Relaxed crystal structures

Ag2InBSe4 (P1), relaxed in r2SCAN+rVV10:
{"group": "P1", "cell": {"a": 5.964, "b": 5.856, "c": 6.754, "alpha": 116.85, "beta": 115.83, "gamma": 90.73}, "sites": [["Ag", "1a", 0, 0, 0], ["Ag", "1a", 0.2317, 0.6208, 0.4637], ["In", "1a", 0.4502, 0.4428, 0.9719], ["B", "1a", 0.7123, 0.1835, 0.4834], ["Se", "1a", 0.0268, 0.0643, 0.6599], ["Se", "1a", 0.3851, 0.8745, 0.2731], ["Se", "1a", 0.6541, 0.519, 0.7282], ["Se", "1a", 0.7858, 0.283, 0.2538]]}

Cu2InAlSe2S2 (P1), relaxed in HSEsol:
{"group": "P1", "cell": {"a": 5.52, "b": 5.521, "c": 6.725, "alpha": 114.26, "beta": 113.88, "gamma": 89.99}, "sites": [["Cu", "1a", 0, 0, 0], ["Cu", "1a", 0.2801, 0.7781, 0.4998], ["In", "1a", 0.7435, 0.2778, 0.4996], ["Al", "1a", 0.5018, 0.5407, 0.9994], ["Se", "1a", 0.1503, 0.1461, 0.7632], ["Se", "1a", 0.8859, 0.4131, 0.2361], ["S", "1a", 0.3662, 0.8811, 0.2358], ["S", "1a", 0.6179, 0.6656, 0.763]]}

CuMg2InSe4 (Pmn21), relaxed in r2SCAN+rVV10:
{"group": "Pmn2_1", "cell": {"a": 8.298, "b": 7.153, "c": 6.782}, "sites": [["Mg", "4b", 0.2499, 0.3305, 0], ["Cu", "2a", 0, 0.8332, 0.0024], ["In", "2a", 0, 0.1667, 0.5002], ["Se", "4b", 0.2628, 0.3294, 0.3791], ["Se", "2a", 0, 0.83, 0.3588], ["Se", "2a", 0, 0.1533, 0.8838]]}
